Relaxed point defects in InAl3P4 (P-43m)

Each is one defect in a periodic cell, named by the atoms that it adds and removes. Nearby atoms may have rearranged, and its site needn't be the most stable one. Unless it was free, the lattice is the bulk crystal's, which may come from another functional.

One interstitial Al atom (Al19In6P24, charge +3), loosely relaxed in r2SCAN:
49
Lattice="-5.5803 -5.5803 5.5803 -5.5803 5.5803 5.5803 -5.5803 0 -11.1606" pbc="T T T"
P -7.044 -1.452 -9.686
P -7.082 1.432 -7.024
Al -8.38 -2.785 -5.721
In -5.502 0.079 -5.664
Al -8.399 2.79 -5.59
P -9.732 1.467 -4.151
P -9.717 -4.135 -4.129
P -7.026 -1.454 -4.131
Al -11.315 -2.784 -2.801
Al -8.37 -2.795 -2.791
Al -2.773 -0.002 -2.774
Al -8.374 0.14 -2.79
Al -11.167 2.79 -2.814
Al -5.579 2.789 -2.768
P -7.03 -4.136 -1.451
P -9.717 -1.457 -1.45
P -12.605 1.436 -1.493
P -4.092 -1.438 -1.427
P -7.013 1.466 -1.43
P -9.721 4.078 -1.436
In -5.564 -0.001 0.011
Al -8.344 2.79 0.011
Al -8.366 -2.784 0.142
In -11.239 0.079 0.078
P -12.602 -1.499 1.435
P -9.663 1.433 1.444
P -9.72 -4.147 1.494
P -7.014 -1.432 1.476
P -4.131 1.463 1.454
P -7.047 4.128 1.467
Al -5.584 -2.795 2.79
Al -13.954 -0.136 2.789
Al -8.345 0.002 2.814
Al -2.818 0.001 2.766
Al -11.012 2.795 2.801
Al -5.583 2.776 2.79
P -7.044 -4.101 4.123
P -9.699 -1.455 4.102
P -4.148 -1.438 4.101
P -7.033 1.463 4.129
In -5.682 5.484 5.479
Al -8.392 -2.798 5.578
In -5.595 -0.001 5.564
Al -8.354 2.781 5.583
In -11.059 -0.095 5.676
P -7.07 -1.433 7.005
P -9.702 1.478 7.04
Al -8.389 -0.001 8.356
P -9.695 -1.457 9.691

One interstitial Al atom (Al19In6P24, charge +2, atomic moments summing to 0.4 μB), relaxed in r2SCAN:
49
Lattice="-5.5803 -5.5803 5.5803 -5.5803 5.5803 5.5803 -5.5803 0 -11.1606" pbc="T T T"
P -7.075 1.437 -7.034
Al -8.383 -2.779 -5.704
In -5.508 0.077 -5.652
Al -8.389 2.79 -5.595
P -9.731 1.48 -4.15
P -9.727 -4.146 -4.141
P -7.018 -1.434 -4.142
Al -11.294 -2.783 -2.802
Al -8.369 -2.797 -2.793
Al -2.774 -0.002 -2.774
Al -8.372 0.136 -2.792
Al -11.174 2.791 -2.806
P -12.617 1.445 -1.485
P -7.017 -4.147 -1.44
P -9.721 -1.437 -1.445
P -4.096 -1.433 -1.425
P -7.015 1.478 -1.431
P -9.719 4.075 -1.439
In -5.569 0.003 0.008
Al -8.354 2.789 0.016
Al -8.362 -2.78 0.122
In -11.231 0.074 0.065
P -12.603 -1.5 1.438
P -4.128 1.46 1.448
P -9.708 -4.133 1.487
P -1.475 -1.461 1.47
P -7.013 -1.431 1.48
P -9.673 1.435 1.453
P -7.048 4.119 1.475
Al -11.153 -2.788 2.806
Al -5.585 -2.802 2.789
Al -13.954 -0.129 2.791
Al -8.35 0.001 2.815
Al -2.815 0.001 2.766
Al -11.031 2.798 2.801
Al -5.583 2.774 2.79
P -7.035 -4.122 4.124
P -9.689 -1.463 4.111
P -4.152 -1.434 4.097
P -7.036 1.461 4.132
In -5.658 5.486 5.503
Al -8.378 -2.804 5.575
In -5.592 0.003 5.567
Al -8.367 2.776 5.588
In -11.084 -0.093 5.656
P -7.066 -1.43 7.004
P -9.71 1.458 7.041
Al -8.39 -0.004 8.356
P -9.697 -1.465 9.685

One interstitial In atom (Al18In7P24, charge +3), loosely relaxed in r2SCAN:
49
Lattice="-5.5803 -5.5803 5.5803 -5.5803 5.5803 5.5803 -5.5803 0 -11.1606" pbc="T T T"
P -7.016 1.404 -7.058
Al -8.368 -2.603 -5.583
In -5.562 0.002 -5.563
Al -8.367 2.61 -5.582
P -9.726 -4.1 -4.104
P -7 -1.431 -4.102
P -9.724 1.403 -4.108
Al -11.08 2.85 -2.851
Al -5.562 -2.781 -2.777
Al -8.335 0.006 -2.783
Al -2.808 -0.007 -2.807
Al -11.242 -2.728 -2.735
Al -5.488 2.719 -2.717
P -9.649 -1.506 -1.498
P -4.12 -1.44 -1.462
P -12.597 1.475 -1.482
P -7.029 1.464 -1.453
P -6.999 -4.099 -1.429
P -9.709 4.102 -1.418
Al -8.338 -2.794 0.025
In -13.952 0.001 0.001
In -10.907 -0.004 0.002
In -5.576 -0.01 -0.004
In -0.25 -0.004 -0.013
Al -8.334 2.792 0.01
P -9.695 -4.123 1.438
P -12.598 -1.483 1.474
P -7.037 -1.435 1.454
P -9.654 1.491 1.494
P -4.128 1.464 1.451
P -7.037 4.146 1.451
Al -5.671 2.719 2.715
Al -5.6 -2.78 2.77
Al -8.35 -0.006 2.801
Al -2.823 0.004 2.779
Al -13.94 0.012 2.973
P -7.087 -4.089 4.08
P -9.699 -1.436 4.124
P -4.156 -1.437 4.095
P -7.046 1.459 4.138
P -4.132 4.096 4.094
Al -8.403 -2.788 5.567
In -11.159 -0.016 5.576
In -5.593 0.002 5.55
Al -8.402 2.785 5.551
P -7.026 -1.473 6.989
P -9.743 1.481 7.004
P -7.088 4.075 7.071
Al -8.382 0.01 8.182

One interstitial In atom (Al18In7P24, charge +1), relaxed in r2SCAN:
49
Lattice="-5.5803 -5.5803 5.5803 -5.5803 5.5803 5.5803 -5.5803 0 -11.1606" pbc="T T T"
P -7.047 -1.453 -9.679
P -7.048 1.459 -7.042
Al -8.507 -2.668 -5.668
In -5.575 0.056 -5.587
Al -8.391 2.774 -5.588
P -9.783 -4.154 -4.153
P -7.023 -1.388 -4.138
P -9.732 1.466 -4.122
Al -11.22 -2.824 -2.847
Al -2.762 0.036 -2.783
Al -8.339 0.063 -2.826
Al -11.188 2.773 -2.79
Al -5.576 2.775 -2.773
Al -5.496 -2.669 -2.65
P -9.526 -1.648 -1.646
P -12.621 1.422 -1.471
P -7.013 -4.157 -1.374
P -4.063 -1.366 -1.377
P -7.046 1.47 -1.435
P -9.772 4.041 -1.379
In -10.901 -0.255 -0.255
Al -8.329 -2.828 0.045
In -5.591 0.043 0.035
Al -8.356 2.778 0.041
In -12.488 1.315 1.328
P -12.601 -1.495 1.436
P -9.701 -4.122 1.466
P -7.041 -1.435 1.455
P -9.688 1.426 1.465
P -4.13 1.495 1.455
P -7.044 4.131 1.48
Al -5.6 -2.776 2.773
Al -8.364 -0.016 2.823
Al -2.797 0.04 2.759
Al -5.593 2.793 2.802
Al -14.083 -0.087 2.921
P -7.024 -4.099 4.127
P -9.7 -1.468 4.127
P -4.195 -1.364 4.057
P -7.067 1.482 4.13
P -4.137 4.11 4.126
In -5.622 5.537 5.545
Al -8.37 -2.782 5.576
In -11.121 -0.044 5.62
In -5.623 0.038 5.583
Al -8.368 2.799 5.617
P -7.053 -1.434 7.026
P -9.71 1.465 7.054
Al -8.405 -0.019 8.369

One interstitial In atom (Al18In7P24, charge +2, atomic moments summing to 0.5 μB), loosely relaxed in r2SCAN:
49
Lattice="-5.5803 -5.5803 5.5803 -5.5803 5.5803 5.5803 -5.5803 0 -11.1606" pbc="T T T"
P -7.04 -1.454 -9.672
P -7.043 1.464 -7.034
Al -8.531 -2.647 -5.691
In -5.576 0.051 -5.584
Al -8.4 2.789 -5.598
P -9.75 -4.162 -4.156
P -7.023 -1.423 -4.139
P -9.723 1.464 -4.127
Al -11.21 -2.821 -2.841
Al -2.757 0.042 -2.787
Al -8.342 0.055 -2.824
Al -11.183 2.773 -2.791
Al -5.467 -2.649 -2.634
P -9.534 -1.631 -1.637
P -7.004 -4.164 -1.412
P -4.048 -1.36 -1.368
P -12.631 1.425 -1.442
P -7.041 1.467 -1.445
P -9.782 4.038 -1.371
In -10.911 -0.257 -0.244
Al -8.33 -2.825 0.034
In -5.587 0.045 0.037
Al -8.355 2.779 0.032
In -12.495 1.329 1.331
P -12.609 -1.46 1.446
P -7.046 -1.438 1.443
P -9.704 -4.116 1.463
P -9.714 1.427 1.467
P -4.127 1.494 1.457
P -7.051 4.13 1.471
Al -11.145 -2.79 2.817
Al -5.607 -2.784 2.768
Al -8.369 -0.026 2.826
Al -2.792 0.044 2.76
Al -5.598 2.788 2.792
Al -14.096 -0.109 2.935
P -4.208 -1.356 4.046
P -7.021 -4.101 4.134
P -9.693 -1.472 4.133
P -7.071 1.479 4.121
P -4.143 4.104 4.118
In -5.618 5.526 5.538
Al -8.365 -2.786 5.585
In -11.113 -0.054 5.617
In -5.631 0.042 5.581
Al -8.359 2.79 5.62
P -7.044 -1.436 7.035
P -9.709 1.463 7.052
Al -8.413 -0.029 8.373

P in place of one Al atom (Al17In6P25, charge +2), loosely relaxed in r2SCAN:
48
Lattice="-5.5803 -5.5803 5.5803 -5.5803 5.5803 5.5803 -5.5803 0 -11.1606" pbc="T T T"
P -6.933 1.542 -7.106
Al -8.385 -2.72 -5.592
In -11.116 0.006 -5.606
In -5.53 -0.002 -5.571
Al -8.359 2.859 -5.564
P -9.805 -4.053 -4.06
P -12.529 -1.508 -4.061
P -7.036 -1.44 -4.143
P -9.696 1.468 -4.148
P -11.16 -2.769 -2.796
Al -8.376 0.006 -2.844
Al -2.793 -0.009 -2.79
Al -11.165 2.801 -2.788
Al -5.6 2.78 -2.753
Al -13.956 0.011 -2.736
P -9.802 -1.512 -1.513
P -4.118 -1.468 -1.462
P -7.03 -4.12 -1.449
P -15.284 -1.447 -1.439
P -7.069 1.42 -1.446
P -12.635 1.467 -1.429
P -9.707 4.109 -1.445
Al -8.372 -2.841 0.011
In -11.207 0.012 0.026
In -5.575 -0.016 -0.015
In -0.051 -0.005 -0.017
Al -8.37 2.77 0.016
P -7.043 -1.461 1.427
P -9.72 -4.117 1.475
P -12.637 -1.425 1.492
P -9.702 1.424 1.452
P -4.133 1.461 1.455
P -7.046 4.116 1.461
Al -2.773 0.015 2.721
Al -5.567 -2.8 2.755
Al -8.37 -0.031 2.79
Al -11.152 2.783 2.78
Al -5.595 2.784 2.8
Al -13.965 0.013 2.862
P -7.027 -4.117 4.108
P -4.103 -1.426 4.086
P -7.039 1.421 4.133
P -9.696 -1.464 4.15
Al -8.373 -2.842 5.573
In -11.164 -0.018 5.592
Al -8.372 2.771 5.565
P -9.679 1.426 7.024
P -7.035 4.112 7.025

P in place of one In atom (Al18In5P25, charge +1, atomic moments summing to 0.5 μB), relaxed in r2SCAN:
48
Lattice="-5.5803 -5.5803 5.5803 -5.5803 5.5803 5.5803 -5.5803 0 -11.1606" pbc="T T T"
Al -8.351 0.058 -8.378
P -7.055 1.486 -7.008
Al -8.384 -2.803 -5.627
In -5.594 -0.005 -5.557
Al -8.391 2.825 -5.537
P -9.811 -4.219 -4.237
P -7.068 -1.488 -4.132
P -12.633 -1.438 -4.104
P -9.702 1.449 -4.124
Al -11.196 -2.808 -2.806
Al -8.369 -0.016 -2.788
Al -2.773 -0.028 -2.768
Al -11.117 2.829 -2.82
Al -5.572 2.776 -2.78
P -7.051 -4.136 -1.487
P -9.7 -1.499 -1.487
P -4.143 -1.45 -1.46
P -12.597 1.493 -1.498
P -9.705 4.141 -1.45
P -15.382 -1.338 -1.357
P -7.037 1.44 -1.449
Al -8.368 -2.816 -0.002
In -11.146 -0.004 -0.043
In -5.587 -0.005 0.033
Al -8.368 2.786 -0.002
P -1.353 -1.334 1.348
P -9.7 1.441 1.444
P -7.03 4.143 1.443
P -9.688 -4.137 1.48
P -7.036 -1.498 1.481
P -12.594 -1.446 1.45
P -4.141 1.492 1.493
Al -5.542 -2.81 2.801
Al -13.965 -0.027 2.761
Al -8.369 -0.016 2.782
Al -11.167 2.775 2.773
Al -5.621 2.83 2.815
P -9.669 -1.49 4.124
P -4.103 -1.44 4.096
P -7.038 1.45 4.118
P -6.932 -4.219 4.235
In -11.143 -0.005 5.546
Al -8.348 2.825 5.531
P -5.582 -5.575 5.577
Al -8.356 -2.803 5.623
In -5.579 0.005 5.575
P -9.684 1.486 7.001
Al -8.387 0.057 8.373

Al in place of one P atom (Al19In6P23, charge -1, atomic moments summing to 0.4 μB), relaxed in r2SCAN:
48
Lattice="-5.5803 -5.5803 5.5803 -5.5803 5.5803 5.5803 -5.5803 0 -11.1606" pbc="T T T"
In -5.635 0.018 -11.074
P -7.087 1.454 -7.024
Al -8.294 -2.695 -5.671
In -11.155 -0.014 -5.574
In -5.523 0.041 -5.633
Al -8.381 2.781 -5.572
P -6.964 -1.388 -4.159
Al -9.586 -4.057 -4.084
P -9.7 1.448 -4.13
Al -11.315 -2.758 -2.821
Al -5.593 -2.788 -2.805
Al -8.361 -0.016 -2.81
Al -2.771 -0.01 -2.792
Al -5.543 2.736 -2.804
Al -11.142 2.772 -2.799
P -7.019 -4.149 -1.459
P -9.724 -1.466 -1.489
P -4.119 -1.464 -1.461
P -7.03 1.435 -1.455
P -12.577 1.46 -1.488
P -15.299 -1.428 -1.419
P -9.681 4.048 -1.417
Al -8.364 -2.79 -0.04
In -11.166 -0.008 -0.003
In -5.567 -0.006 0.001
Al -8.363 2.746 0.031
P -9.648 -4.133 1.439
P -12.547 -1.543 1.442
P -7.049 -1.447 1.44
P -4.129 1.484 1.437
P -1.496 -1.491 1.481
P -9.709 1.434 1.476
P -7.025 4.11 1.462
Al -5.603 -2.771 2.793
Al -13.897 -0.148 2.799
Al -8.372 -0.004 2.796
Al -2.808 0.025 2.763
Al -5.568 2.805 2.812
P -7.052 -4.115 4.127
P -9.716 -1.458 4.109
P -4.133 -1.405 4.067
P -7.035 1.456 4.128
Al -8.387 -2.764 5.564
In -11.156 -0.001 5.587
Al -8.382 2.777 5.587
P -7.129 -1.38 7.025
P -9.74 1.472 7.048
Al -8.411 0.047 8.398

In in place of one P atom (Al18In7P23, charge -2), loosely relaxed in r2SCAN:
48
Lattice="-5.5803 -5.5803 5.5803 -5.5803 5.5803 5.5803 -5.5803 0 -11.1606" pbc="T T T"
P -7.086 1.47 -7.023
Al -8.312 -2.698 -5.677
In -11.142 -0.033 -5.571
In -5.546 0.04 -5.644
Al -8.391 2.778 -5.579
P -6.981 -1.385 -4.155
In -9.636 -4.056 -4.052
P -9.705 1.452 -4.13
Al -5.609 -2.781 -2.792
Al -8.374 -0.007 -2.799
Al -2.785 -0.012 -2.818
Al -5.545 2.742 -2.812
Al -11.156 2.779 -2.818
Al -11.251 -2.691 -2.729
P -4.121 -1.469 -1.468
P -7.028 1.439 -1.456
P -12.582 1.469 -1.494
P -6.999 -4.144 -1.413
P -9.728 -1.381 -1.4
P -9.692 4.036 -1.408
Al -8.372 -2.775 -0.024
In -11.199 0.041 0.049
In -5.567 -0.016 -0.017
Al -8.381 2.735 0.031
P -9.665 -4.138 1.424
P -7.044 -1.437 1.446
P -4.12 1.463 1.401
P -12.571 -1.53 1.466
P -9.713 1.45 1.511
P -7.031 4.088 1.454
Al -2.774 0.03 2.728
Al -5.601 -2.775 2.793
Al -8.377 -0.007 2.807
Al -5.567 2.756 2.777
Al -13.889 -0.116 2.861
P -4.116 -1.389 4.04
P -7.075 -4.132 4.073
P -9.709 -1.466 4.121
P -7.033 1.437 4.132
P -4.137 4.073 4.082
Al -8.353 -2.785 5.558
In -11.143 -0.006 5.612
Al -8.382 2.769 5.59
P -7.109 -1.39 7.036
P -7.065 4.088 7.009
P -9.727 1.469 7.06
Al -8.407 0.03 8.396
In -11.155 -0.005 11.138

In in place of one P atom (Al18In7P23, charge -1, atomic moments summing to 0.5 μB), loosely relaxed in r2SCAN:
48
Lattice="-5.5803 -5.5803 5.5803 -5.5803 5.5803 5.5803 -5.5803 0 -11.1606" pbc="T T T"
P -7.093 1.458 -7.012
P -9.705 4.127 -7.025
Al -8.269 -2.668 -5.709
In -11.148 -0.015 -5.576
In -5.523 0.044 -5.632
Al -8.382 2.775 -5.563
P -6.969 -1.38 -4.156
In -9.596 -4.043 -4.069
P -9.702 1.45 -4.128
Al -5.598 -2.787 -2.805
Al -11.335 -2.711 -2.771
Al -8.366 -0.009 -2.804
Al -2.774 -0.015 -2.799
Al -5.535 2.73 -2.799
Al -11.135 2.771 -2.8
P -7.023 -4.146 -1.453
P -4.121 -1.465 -1.463
P -9.731 -1.44 -1.466
P -12.57 1.461 -1.499
P -7.026 1.434 -1.45
P -9.68 4.034 -1.4
Al -8.373 -2.785 -0.035
In -0.094 -0.057 0.003
In -11.174 0.011 0.018
In -5.565 -0.011 -0.001
Al -8.363 2.735 0.043
P -9.647 -4.135 1.438
P -12.538 -1.554 1.448
P -7.051 -1.443 1.44
P -4.121 1.481 1.421
P -9.708 1.435 1.493
P -7.021 4.104 1.464
Al -5.601 -2.762 2.787
Al -13.872 -0.184 2.832
Al -8.37 -0.005 2.803
Al -2.799 0.04 2.752
Al -5.564 2.787 2.798
P -7.058 -4.11 4.111
P -9.712 -1.458 4.114
P -4.126 -1.391 4.05
P -7.032 1.456 4.13
Al -8.378 -2.761 5.567
In -11.157 -0.002 5.589
Al -8.389 2.77 5.585
P -7.13 -1.366 7.025
P -9.748 1.473 7.049
P -7.083 4.078 7.061
Al -8.413 0.056 8.39
